Relaxed surfaces of Zr2Si3TeIn2 (P21/m)

Miller indices refer to the conventional cell with roughly a = 11.0 Å, b = 3.6 Å, c = 25.9 Å, beta = 91.7°. A slab's termination, or an adsorbate's site, needn't be the most stable one. Unless it was free, the lattice is the bulk crystal's, which may come from another functional.

A (31-2) slab (60 In, 90 Si, 30 Te and 60 Zr atoms), relaxed in r2SCAN+rVV10 with the first 82 atoms held:
240
Lattice="15.4985 0 0 -5.5169 26.3204 0 0 0 27.9641" pbc="T T F"
In 4.005 13.574 11.754
Te 3.233 7.937 12.016
Te 13.576 7.945 12.026
Te 8.425 7.958 12.039
In 2.18 16.411 11.996
In 9.172 11.145 12.205
Si -3.568 26.156 12.218
Si 1.596 26.153 12.216
Si 6.765 26.154 12.218
Zr 0.654 6.545 12.28
Zr 10.996 6.548 12.288
Zr 5.83 6.575 12.283
In 7.198 13.756 12.338
Zr -0.987 25.364 12.362
Zr 4.181 25.372 12.362
Zr 9.35 25.366 12.366
In 5.361 16.532 12.58
In 12.397 11.202 12.845
Zr 3.246 2.37 13.062
Zr 8.408 2.367 13.058
Zr 13.577 2.361 13.062
In 10.559 13.977 13.086
Zr -3.571 21.159 13.141
Zr 1.604 21.189 13.145
Zr 6.761 21.185 13.136
Si 0.663 1.581 13.208
Si 5.826 1.577 13.206
Si 10.993 1.579 13.206
In 8.585 16.588 13.219
In 0.079 11.322 13.428
Te -0.974 19.796 13.408
Te 4.182 19.788 13.399
Te 9.332 19.775 13.385
In -1.746 14.16 13.67
Si -0.626 4.719 13.938
Si 1.961 4.735 13.939
Si 4.541 4.735 13.936
Si 7.121 4.732 13.934
Si 9.706 4.72 13.938
Si 12.289 4.721 13.938
In 11.86 16.867 13.868
Si -4.857 23.469 14.028
Si -2.276 23.469 14.025
Si 0.311 23.486 14.026
Si 2.894 23.484 14.026
Si 5.477 23.484 14.026
Si 8.062 23.472 14.03
In 3.323 11.338 14.096
In 1.431 14.045 14.294
In -0.394 16.882 14.536
Te 0.659 8.408 14.556
Te 5.851 8.429 14.579
Te 11.001 8.416 14.565
In 6.598 11.616 14.745
Si 4.539 0.303 14.756
Si 9.707 0.305 14.758
Si 14.873 0.306 14.758
Zr 3.255 7.045 14.823
Zr 8.422 7.019 14.828
Zr 13.579 7.016 14.819
In 4.624 14.227 14.878
Zr -3.562 25.835 14.902
Zr 1.606 25.843 14.902
Zr 6.775 25.837 14.906
In 2.786 17.003 15.119
In 9.822 11.673 15.385
Zr 0.672 2.841 15.602
Zr 5.833 2.838 15.598
Zr 11.002 2.832 15.602
In 7.985 14.448 15.626
Si 3.252 2.048 15.746
Si 8.418 2.05 15.746
Si 13.587 2.052 15.748
Zr 9.353 21.63 15.681
Zr -0.97 21.66 15.685
Zr 4.187 21.656 15.676
In 6.011 17.059 15.759
Te 6.758 20.246 15.925
Te -3.548 20.267 15.948
Te 1.607 20.259 15.938
In 13.003 11.793 15.968
In 11.178 14.631 16.21
Te -0.992 19.486 7.633
Te 9.308 19.515 7.618
Te 4.168 19.261 7.78
Si 0.647 0.519 8.02
Si 5.81 0.516 8.017
Si 10.98 0.52 8.015
Zr 3.217 1.431 8.122
Zr 8.381 1.427 8.117
Zr 13.552 1.43 8.119
Zr -3.586 20.574 8.19
Zr 1.624 20.471 8.262
Zr 6.703 20.485 8.274
In 11.581 15.385 8.424
In -1.23 16.604 8.597
In 8.948 16.749 8.871
Si 9.661 3.748 8.969
Si -0.66 3.76 8.968
Si 1.96 3.789 8.955
Si 4.507 3.762 8.967
Si 7.129 3.773 8.961
Si 12.298 3.784 8.963
In 2.303 12.565 8.956
Si -2.235 22.714 9.029
Si 0.261 22.662 9.033
Si 2.908 22.688 9.036
Si 5.401 22.679 9.045
Si 8.055 22.699 9.033
Si 10.552 22.702 9.029
In 5.285 12.404 9.071
In 1.437 15.47 9.05
Te 0.661 7.348 9.206
Te 5.854 7.304 9.2
Te 10.973 7.261 9.215
In 0.261 10.314 9.343
In 7.1 10.025 9.365
Si -1.058 25.558 9.403
Si 4.109 25.56 9.399
Si 9.276 25.553 9.402
In 10.147 10.157 9.498
In 6.827 14.853 9.51
In 4.273 16.387 9.566
Zr 3.243 6.042 9.785
Zr 8.403 6.031 9.794
Zr 13.582 6.04 9.801
Zr -3.623 24.975 9.824
Zr 1.544 24.97 9.818
Zr 6.705 24.977 9.818
In 12.946 10.978 9.895
In 9.644 13.334 9.888
Zr 0.662 1.839 10.515
Zr 5.825 1.839 10.517
Zr 10.994 1.839 10.513
Zr -0.993 20.751 10.57
Zr 4.173 20.757 10.588
Zr 9.315 20.774 10.565
Si 13.609 1.05 10.683
Si 3.275 1.053 10.685
Si 8.44 1.052 10.681
In -2.673 13.849 10.7
Te -3.587 19.39 10.713
Te 1.584 19.305 10.803
Te 6.768 19.256 10.794
In 10.859 16.507 11.186
In 0.372 13.661 11.278
Si -0.638 4.237 11.407
Si 1.968 4.239 11.401
Si 7.128 4.238 11.409
Si 9.69 4.238 11.41
Si 12.301 4.233 11.405
Si 4.526 4.252 11.406
In 2.347 10.788 11.446
Si -2.308 23.031 11.498
Si 0.314 23.03 11.488
Si 2.862 23.041 11.498
Si 5.479 23.039 11.495
Si 8.023 23.042 11.497
Si 10.645 23.034 11.491
In -1.065 16.606 11.556
In 5.829 10.931 11.927
In 9.354 17.273 16.037
In 0.749 11.599 16.408
Si -0.629 5.175 16.476
Si 1.992 5.173 16.466
Si 4.538 5.171 16.473
Si 7.16 5.163 16.467
Si 9.704 5.165 16.47
Si 12.321 5.164 16.466
In -2.662 17.416 16.518
Si -4.842 23.953 16.558
Si -2.283 23.965 16.564
Si 0.322 23.967 16.557
Si 2.882 23.972 16.559
Si 5.493 23.966 16.554
Si 8.055 23.966 16.555
In -0.687 14.543 16.686
In 4.324 11.697 16.778
Te 8.415 8.948 17.17
Te 13.599 8.9 17.161
Si 1.926 0.831 17.279
Si 7.091 0.834 17.281
Si 12.26 0.832 17.283
Te 3.272 8.814 17.251
In 2.357 14.355 17.264
Zr 4.539 0.045 17.449
Zr 14.875 0.045 17.447
Zr 5.868 7.43 17.399
Zr 11.01 7.447 17.376
Zr 0.677 7.453 17.394
Zr 9.706 0.045 17.451
Zr 3.307 3.229 18.14
Zr 8.478 3.227 18.146
Zr 13.639 3.234 18.147
In 5.539 14.87 18.076
In 2.237 17.226 18.069
Zr -3.559 22.162 18.179
Zr 1.601 22.165 18.163
Zr 6.78 22.173 18.17
In 10.91 11.817 18.398
In 8.356 13.351 18.454
In 5.036 18.047 18.467
Si 0.742 2.646 18.561
Si 11.074 2.645 18.565
Si 5.907 2.651 18.562
In -0.577 17.89 18.621
In 8.083 18.179 18.599
Te 4.21 20.943 18.749
Te -0.977 20.856 18.758
Te 9.329 20.9 18.764
Si -0.577 5.543 18.931
Si 1.919 5.491 18.935
Si 4.631 5.502 18.935
Si 7.128 5.506 18.931
Si 9.782 5.525 18.919
Si 12.275 5.516 18.928
In -1.752 12.734 18.914
In 9.898 15.8 18.893
In -2.618 15.639 19.008
Si -4.823 24.442 18.997
Si -2.275 24.416 19.009
Si 0.344 24.445 18.996
Si 2.885 24.42 19.001
Si 8.054 24.431 19.003
Si 5.522 24.456 18.995
In 6.235 11.455 19.093
In 0.914 11.601 19.367
In 3.602 12.82 19.54
Zr 8.48 7.719 19.69
Zr 13.559 7.733 19.702
Zr 1.984 0.453 19.842
Zr 7.148 0.454 19.845
Zr 12.319 0.457 19.848
Zr 3.27 7.63 19.774
Si 4.554 1.365 19.944
Si 9.72 1.363 19.949
Si 14.89 1.367 19.947
Te 11.015 8.943 20.184
Te 0.676 8.718 20.332
Te 5.875 8.689 20.346

A (012) slab (36 In, 54 Si, 18 Te and 36 Zr atoms), relaxed in r2SCAN+rVV10 with the first 58 atoms held:
144
Lattice="10.9778 0 0 -0.52 26.8873 0 0 0 25.803" pbc="T T F"
In 8.477 15.742 10.986
In 3.04 15.833 11.012
Si 3.138 22.548 11.01
Si 6.799 22.564 11.015
Si 10.458 22.562 11.014
Si -0.001 3.336 11.279
Si 3.659 3.335 11.278
Si 7.32 3.35 11.283
In 7.418 10.065 11.281
In 1.981 10.156 11.307
Zr 1.313 24.634 11.598
Zr 4.966 24.633 11.598
Zr 8.628 24.641 11.6
In 9.254 12.663 12.013
In 3.895 12.811 12.055
Si 3.662 -0.002 12.233
Te 1.828 6.724 12.234
Te 5.473 6.718 12.232
Te 9.169 6.734 12.236
Zr 3.136 20.022 12.193
Zr 6.808 20.05 12.2
Zr 10.454 20.048 12.2
Si 6.797 26.883 12.232
Si 10.456 26.885 12.232
In 0.234 15.189 12.725
In 5.804 15.236 12.738
Si 1.313 22.056 12.766
Si 4.964 22.053 12.765
Si 8.629 22.067 12.769
Si 1.829 2.842 13.034
Si 5.494 2.855 13.038
Si 9.145 2.853 13.037
In 4.654 9.673 13.065
In 10.223 9.72 13.078
Zr 0.004 4.861 13.603
Zr 3.65 4.859 13.603
Zr 7.322 4.887 13.61
Te 1.289 18.175 13.567
Te 4.985 18.191 13.571
Te 8.629 18.185 13.569
Si 3.141 24.913 13.571
Si 6.796 24.911 13.57
Si 10.459 24.912 13.571
In 6.563 12.098 13.748
In 1.204 12.246 13.79
Zr 1.83 0.268 14.203
Zr 5.492 0.276 14.205
Zr 9.144 0.274 14.205
In 3.04 14.843 14.522
In 8.477 14.752 14.496
Si 3.138 21.559 14.52
Si 6.799 21.574 14.525
Si 10.458 21.573 14.524
Si -0.001 2.347 14.789
Si 3.659 2.345 14.788
Si 7.32 2.361 14.793
In 7.418 9.076 14.791
In 1.981 9.167 14.817
Si 3.139 23.549 7.603
Si 6.801 23.558 7.605
Si 10.455 23.561 7.603
Te 1.81 6.567 7.953
In 3.039 15.087 8.016
Zr 1.312 25.662 8.136
Zr 4.968 25.661 8.136
Zr 8.627 25.668 8.134
In 1.833 9.489 8.288
Te 5.447 7.401 8.399
Si -0.002 0.82 8.535
Si 3.664 0.819 8.535
Si 7.317 0.819 8.533
Te 9.195 7.605 8.566
In 3.459 12.181 8.684
Zr 3.14 21.135 8.796
Zr 6.802 21.147 8.795
Zr 10.454 21.152 8.792
In 9.275 13.032 9.007
Si 1.311 23.126 9.21
Si 4.967 23.125 9.211
Si 8.627 23.133 9.212
In 0.231 15.804 9.505
In 5.816 15.764 9.533
Si 1.829 3.769 9.681
Si 5.496 3.8 9.67
Si 9.138 3.811 9.666
In 10.154 10.08 9.816
In 4.8 9.755 9.886
Te 1.298 19.173 9.916
Te 4.98 19.158 9.913
Te 8.629 19.178 9.915
Zr -0.005 5.832 10.097
Zr 3.652 5.812 10.088
Zr 7.329 5.912 10.123
In 6.278 12.731 10.084
Si 3.141 25.909 10.057
Si 6.797 25.911 10.056
Si 10.457 25.91 10.056
In 1.164 13.016 10.529
Zr 1.828 1.208 10.625
Zr 5.494 1.223 10.631
Zr 9.143 1.224 10.63
Zr 1.315 23.685 15.173
Zr 4.964 23.685 15.172
Zr 8.629 23.701 15.178
In 9.294 11.893 15.274
In 4.18 12.178 15.719
Zr 3.129 18.997 15.68
Zr 6.805 19.097 15.715
Zr 10.462 19.076 15.706
Si 3.141 25.885 15.747
Si 6.797 25.887 15.746
Si 10.458 25.886 15.747
Te 1.828 5.73 15.888
Te 9.16 5.736 15.887
Te 5.477 5.751 15.89
In 5.658 15.154 15.917
In 0.304 14.829 15.987
Si 1.319 21.098 16.137
Si 4.962 21.109 16.133
Si 8.629 21.14 16.122
In 4.642 9.144 16.27
In 10.227 9.105 16.298
Si 1.83 1.776 16.591
Si 5.491 1.784 16.592
Si 9.147 1.783 16.593
In 1.183 11.877 16.796
Zr 0.004 3.757 17.011
Zr 3.656 3.761 17.008
Zr 7.318 3.774 17.007
In 6.999 12.728 17.119
Te 1.263 17.304 17.237
Si 3.141 24.089 17.27
Si 6.794 24.09 17.268
Si 10.46 24.089 17.268
Te 5.011 17.508 17.404
In 8.624 15.419 17.515
Zr 1.311 26.128 17.669
Zr 4.97 26.135 17.667
Zr 8.626 26.134 17.667
In 7.419 9.821 17.787
Te 8.648 18.342 17.85
Si 0.003 1.348 18.2
Si 3.656 1.351 18.198
Si 7.319 1.36 18.2

A (212) slab (48 In, 72 Si, 24 Te and 48 Zr atoms), relaxed in r2SCAN+rVV10 with the first 68 atoms held:
192
Lattice="13.1798 0 0 3.6031 26.6499 0 0 0 26.5404" pbc="T T F"
Si 15.739 25.015 11.148
Zr 8.086 0.59 11.178
Zr 4.023 3.761 11.432
Si 13.153 5.986 11.463
In 8.772 18.125 11.451
In 5.485 18.183 11.47
In 15.429 18.162 11.505
In 12.118 18.268 11.521
Zr 4.095 22.75 11.642
Si 13.209 24.894 11.641
Si 1.492 2.859 11.734
Te 9.091 9.511 11.805
Te 14.747 21.252 11.799
Si 5.551 1.248 11.86
Si 10.615 5.85 11.948
Zr 6.562 8.009 11.96
Si 10.679 24.775 12.136
Zr 3.017 0.356 12.161
Zr 12.142 3.52 12.42
Si 8.082 5.731 12.44
Zr 12.198 22.482 12.611
Si 8.144 24.666 12.629
Si 9.609 2.62 12.719
In 15.052 15.033 12.733
In 5.123 15.111 12.721
Si 0.482 1.006 12.841
Te 4.043 9.276 12.802
In 8.571 15.165 12.839
In 11.821 15.243 12.828
Te 9.651 21 12.758
Si 5.549 5.61 12.931
Zr 1.495 7.794 12.949
Zr 11.128 0.106 13.141
Si 5.611 24.545 13.121
Zr 7.074 3.271 13.399
Si 3.014 5.501 13.425
Zr 7.132 22.267 13.601
Si 16.258 24.426 13.613
Si 4.54 2.378 13.7
Si 8.599 0.767 13.827
Te 12.126 9.024 13.762
Te 4.603 20.765 13.756
Si 13.665 5.382 13.919
Zr 9.599 7.526 13.919
In 14.755 12.008 14.04
In 8.209 12.093 14.091
In 11.444 12.114 14.055
In 4.921 12.15 14.11
Si 13.721 24.29 14.098
Zr 9.671 26.515 14.128
Zr 2.005 3.036 14.382
Si 11.135 5.26 14.413
In 6.754 17.4 14.4
In 3.467 17.458 14.42
In 13.411 17.437 14.455
In 10.1 17.543 14.47
Zr 15.257 22.025 14.591
Si 11.191 24.169 14.591
Si 12.654 2.134 14.683
Te 12.729 20.527 14.748
Si 3.533 0.523 14.81
Te 7.073 8.786 14.755
Si 8.597 5.125 14.898
Zr 4.544 7.284 14.91
Si 8.661 24.05 15.086
Zr 4.602 26.28 15.111
Zr 10.124 2.795 15.369
Si 6.064 5.006 15.39
Si 8.564 3.605 7.443
Te 2.918 10.082 7.356
Te 8.485 22.856 7.438
Zr 11.056 4.694 7.66
Si 12.601 2.488 7.81
Zr 11.028 23.882 7.914
Si 8.539 5.921 7.984
Si 4.414 6.579 8.143
Zr 13.732 8.818 8.123
Te 11.035 9.802 8.228
Si 4.271 25.356 8.243
Zr 10.125 1.396 8.309
Si 3.514 3.74 8.54
Zr 6.081 4.469 8.56
Si 1.999 6.581 8.562
Si 7.48 1.908 8.7
In 1.93 12.695 8.655
In 5.152 13.125 8.652
Te 3.533 22.001 8.673
Si 6.226 26.512 8.65
In 11.803 12.907 8.809
In 8.389 13.259 8.833
In 13.903 18.192 8.788
In 10.536 18.55 8.848
In 7.135 18.748 8.827
Zr 6.066 23.506 8.798
Si 15.157 25.663 8.769
Si 12.662 6.496 8.946
In 3.852 18.894 8.904
Zr 8.653 8.495 9.102
Si 12.698 25.559 9.103
Zr 4.975 1.135 9.268
Te 6.121 9.714 9.436
Zr 0.95 4.2 9.473
Si 10.264 6.37 9.623
In 3.465 15.641 9.631
Te 11.719 21.733 9.591
Zr 14.251 23.265 9.725
Si 10.12 25.493 9.683
Si 2.506 1.999 9.756
Si 11.62 3.273 9.785
Zr 3.516 8.451 9.905
In 10.363 15.618 9.982
Zr 13.202 0.88 10.122
In 13.508 15.45 10.092
Si 7.484 6.249 10.152
In 6.814 15.589 10.206
Si 7.665 25.264 10.246
Zr 9.068 3.962 10.389
Si 5.03 6.201 10.468
Zr 9.153 23.01 10.568
Si 6.563 3.028 10.707
Te 6.653 21.473 10.743
Si 5.046 25.15 10.696
Te 14.134 9.69 10.754
Si 10.615 1.455 10.891
Zr 11.607 8.243 10.949
Si 2.471 6.085 10.981
In 6.633 12.251 11.383
In 9.959 12.639 11.442
In 3.456 12.654 11.407
In 13.24 12.561 11.497
In 6.684 14.484 15.327
In 3.428 14.516 15.377
In 13.385 14.521 15.351
Zr 10.182 21.758 15.576
Si 6.159 23.963 15.568
Si 7.592 1.929 15.657
In 10.135 14.601 15.664
Te 7.663 20.256 15.716
Si 11.635 0.353 15.83
Si 3.578 4.879 15.844
Te 2.001 8.587 15.82
Zr 12.664 7.041 15.975
Si 3.601 23.842 16.075
Zr 12.734 26.064 16.151
Si 0.966 4.77 16.301
Zr 5.006 2.5 16.42
Si 14.322 23.784 16.392
Zr 5.132 21.593 16.623
In 10.088 11.625 16.69
Si 6.584 0.108 16.761
Si 2.525 1.398 16.787
Zr 7.57 6.754 16.805
In 5.241 10.683 16.789
Si 11.686 4.554 16.859
Te 10.082 8.33 16.907
In 2.494 11.736 16.864
Si 11.532 23.653 16.913
In 15.075 17.522 17.002
Zr 7.678 25.825 17.08
In 8.297 16.661 17.171
In 11.408 17.264 17.197
In 5.155 17.526 17.212
Zr 13.229 2.245 17.277
Te 15.694 20.504 17.319
In 12.819 12.34 17.357
In 7.45 12.426 17.432
Zr 13.12 21.547 17.45
Si 9.115 4.474 17.452
Si 9.148 23.505 17.602
Zr 2.554 6.516 17.741
Si 10.724 1.469 17.84
Si 6.651 4.362 17.774
Si 2.373 3.525 17.943
Te 5.123 7.954 17.915
Si 6.648 23.426 17.979
Zr 15.728 25.573 17.98
Si 5.106 26.319 17.998
Zr 8.079 1.983 18.238
Si 4.347 4.662 18.295
In 3.16 14.993 18.303
Te 10.777 20.127 18.27
Zr 8.057 21.134 18.328
In 6.155 14.873 18.437
In 13.303 15.241 18.387
Si 4.241 23.493 18.398
Zr 10.772 6.193 18.607
Si 13.262 24.116 18.555
Si 5.603 0.888 18.737
Zr 10.749 25.327 18.879
Te 13.329 7.116 19.128
Te 5.731 19.822 19.105
Si 13.239 26.425 19.096

A (10-1) slab (24 In, 36 Si, 12 Te and 24 Zr atoms), relaxed in r2SCAN+rVV10 with the first 58 atoms held:
96
Lattice="3.6468 0 0 0 27.9123 0 0 0 36.2631" pbc="T T F"
Te 2.735 6.047 12.348
In 2.735 9.319 12.533
Zr 0.912 24.398 12.456
Zr 2.735 19.747 12.551
Si 2.735 2.095 12.745
Si 0.912 21.704 13.34
Zr 0.912 4.052 13.534
In 0.912 14.48 13.552
Zr 2.735 27.314 13.629
Te 0.912 17.753 13.737
Si 0.912 1.411 14.438
In 0.912 11.314 14.385
Si 2.735 24.46 14.451
Si 2.735 21.023 15.033
Si 0.912 25.884 15.025
In 0.912 8.124 15.076
Te 2.735 4.647 15.769
Zr 0.912 23.031 15.844
Zr 2.735 18.401 15.954
Si 2.735 0.708 16.134
In 2.735 13.512 16.111
Si 0.912 20.348 16.736
Zr 0.912 2.65 16.928
In 2.735 10.238 16.852
Zr 2.735 25.934 17.021
Te 0.912 16.399 17.113
In 2.735 7.187 17.678
Si 0.912 0.025 17.831
Si 2.735 23.088 17.843
Si 2.735 19.662 18.432
Si 0.912 24.511 18.421
In 0.912 12.499 18.585
Te 2.735 3.287 19.15
Zr 0.912 21.665 19.242
Zr 2.735 17.037 19.335
In 0.912 9.449 19.411
Si 2.735 27.251 19.527
Si 0.912 18.978 20.13
In 0.912 6.174 20.152
Zr 0.912 1.285 20.309
Zr 2.735 24.568 20.42
Te 0.912 15.04 20.494
In 2.735 11.563 21.187
Si 2.735 21.714 21.238
Si 0.912 26.576 21.23
Si 2.735 18.276 21.825
Si 0.912 23.138 21.813
In 2.735 8.373 21.878
Te 2.735 1.934 22.526
Zr 0.912 20.285 22.634
In 2.735 5.206 22.711
Zr 2.735 15.634 22.729
Si 2.735 25.894 22.923
Si 0.912 17.591 23.518
In 0.912 10.367 23.73
Zr 0.912 27.851 23.712
Zr 2.735 23.201 23.807
Te 0.912 13.64 23.915
Si 2.735 23.721 8.365
Te 2.735 7.062 8.523
Zr 0.912 25.738 9.103
In 2.735 11.53 9.156
Zr 2.735 21.222 9.325
Si 2.735 3.352 9.45
In 0.912 9.043 9.942
In 0.912 14.03 9.897
Si 0.912 23.162 9.936
Zr 0.912 5.412 10.135
Te 0.912 19.127 10.176
Zr 2.735 0.79 10.294
Si 0.912 2.798 11.012
Si 2.735 25.821 11.009
In 2.735 16.277 11.17
Si 0.912 27.242 11.589
Si 2.735 22.406 11.706
In 2.735 12.414 12.053
In 0.912 7.273 24.213
Si 0.912 25.19 24.548
Si 2.735 20.393 24.681
In 0.912 3.392 25.098
Si 2.735 16.901 25.225
Si 0.912 21.816 25.281
Zr 0.912 18.927 26.012
Te 2.735 0.561 26.081
Zr 2.735 14.288 26.127
In 2.735 10.622 26.329
Si 2.735 24.43 26.341
In 2.735 5.643 26.361
Si 0.912 16.301 26.782
Zr 0.912 26.372 26.935
In 0.912 8.131 27.118
Zr 2.735 21.761 27.278
Te 0.912 12.617 27.726
Si 0.912 23.913 27.907
Si 2.735 18.755 28.18
Si 0.912 20.106 28.651

A (10-1) slab (36 In, 54 Si, 18 Te and 36 Zr atoms), relaxed in r2SCAN+rVV10 with the first 54 atoms held:
144
Lattice="3.6468 0 0 0 27.9123 0 0 0 46.4413" pbc="T T F"
In 2.735 7.187 17.678
Si 0.912 0.025 17.831
Si 2.735 23.088 17.843
Si 2.735 19.662 18.432
Si 0.912 24.511 18.421
In 0.912 12.499 18.585
Te 2.735 3.287 19.15
Zr 0.912 21.665 19.242
Zr 2.735 17.037 19.335
In 0.912 9.449 19.411
Si 2.735 27.251 19.527
Si 0.912 18.978 20.13
In 0.912 6.174 20.152
Zr 0.912 1.285 20.309
Zr 2.735 24.568 20.42
Te 0.912 15.04 20.494
In 2.735 11.563 21.187
Si 2.735 21.714 21.238
Si 0.912 26.576 21.23
Si 2.735 18.276 21.825
Si 0.912 23.138 21.813
In 2.735 8.373 21.878
Te 2.735 1.934 22.526
Zr 0.912 20.285 22.634
In 2.735 5.206 22.711
Zr 2.735 15.634 22.729
Si 2.735 25.894 22.923
Si 0.912 17.591 23.518
In 0.912 10.367 23.73
Zr 0.912 27.851 23.712
Zr 2.735 23.201 23.807
Te 0.912 13.64 23.915
In 0.912 7.201 24.563
Si 2.735 20.347 24.629
Si 0.912 25.21 24.616
Si 2.735 16.91 25.211
Si 0.912 21.771 25.203
In 0.912 4.011 25.254
Te 2.735 0.534 25.947
Zr 0.912 18.918 26.022
Zr 2.735 14.288 26.132
In 2.735 9.399 26.289
Si 2.735 24.507 26.312
Si 0.912 16.235 26.914
In 2.735 6.125 27.03
Zr 0.912 26.449 27.106
Zr 2.735 21.821 27.199
Te 0.912 12.286 27.291
In 2.735 3.074 27.856
Si 2.735 18.975 28.021
Si 0.912 23.824 28.009
Si 2.735 15.549 28.61
Si 0.912 20.398 28.599
In 0.912 8.386 28.763
Te 2.735 7.064 8.44
Si 2.735 23.746 8.365
Zr 0.912 25.752 9.093
Zr 2.735 21.251 9.313
Si 2.735 3.263 9.358
In 2.735 11.448 9.394
Si 0.912 23.183 9.943
Zr 0.912 5.333 9.958
In 0.912 8.915 10.089
Te 0.912 19.133 10.109
Zr 2.735 0.738 10.257
In 0.912 13.866 10.408
Si 0.912 2.743 10.946
Si 2.735 25.795 11.003
In 2.735 16.339 11.262
Si 0.912 27.222 11.576
Si 2.735 22.428 11.702
Te 2.735 5.896 12.143
In 2.735 12.029 12.354
Zr 2.735 19.746 12.466
Zr 0.912 24.424 12.484
Si 2.735 2.046 12.71
In 2.735 8.942 12.786
Si 0.912 21.703 13.327
Zr 0.912 4.007 13.495
Zr 2.735 27.292 13.6
In 0.912 14.346 13.729
Te 0.912 17.787 13.697
Si 0.912 1.399 14.409
Si 2.735 24.474 14.466
In 0.912 11.236 14.701
Si 2.735 21.012 15.012
Si 0.912 25.899 15.03
In 0.912 8.052 15.174
Te 2.735 4.642 15.709
Zr 0.912 23.021 15.84
Zr 2.735 18.413 15.934
Si 2.735 0.701 16.121
In 2.735 13.604 16.258
Si 0.912 20.348 16.727
Zr 0.912 2.645 16.911
In 2.735 10.207 16.949
Zr 2.735 25.934 17.026
Te 0.912 16.422 17.106
Te 2.735 27.067 29.334
Zr 0.912 17.55 29.421
In 0.912 5.363 29.488
Zr 2.735 12.924 29.526
Si 2.735 23.137 29.716
In 0.912 1.973 30.174
Si 0.912 14.868 30.323
Zr 0.912 25.074 30.503
Zr 2.735 20.462 30.605
Te 0.912 10.926 30.711
In 2.735 7.532 31.257
Si 2.735 17.589 31.417
Si 0.912 22.477 31.43
In 2.735 4.353 31.747
Si 2.735 14.172 32.024
Si 0.912 19.015 31.984
In 2.735 1.244 32.692
Te 2.735 25.702 32.742
Zr 0.912 16.186 32.843
Zr 2.735 11.542 32.928
Si 2.735 21.784 33.121
In 0.912 6.63 33.648
Si 0.912 13.499 33.71
Zr 2.735 19.067 33.966
Zr 0.912 23.743 33.976
In 0.912 3.553 34.101
Te 0.912 9.649 34.273
Si 0.912 21.058 34.739
Si 2.735 16.296 34.871
In 0.912 27.071 35.201
Si 2.735 12.817 35.442
Si 0.912 17.72 35.472
In 2.735 1.641 35.974
Zr 0.912 14.842 36.192
In 2.735 6.562 36.345
Te 2.735 24.338 36.335
Zr 2.735 10.232 36.461
Si 2.735 20.285 36.525
Si 0.912 12.259 37.041
In 0.912 4.014 37.085
Zr 0.912 22.217 37.139
Zr 2.735 17.617 37.47
Te 0.912 8.461 37.945
Si 0.912 19.757 38.092
Si 2.735 14.595 38.359
Si 0.912 15.958 38.845
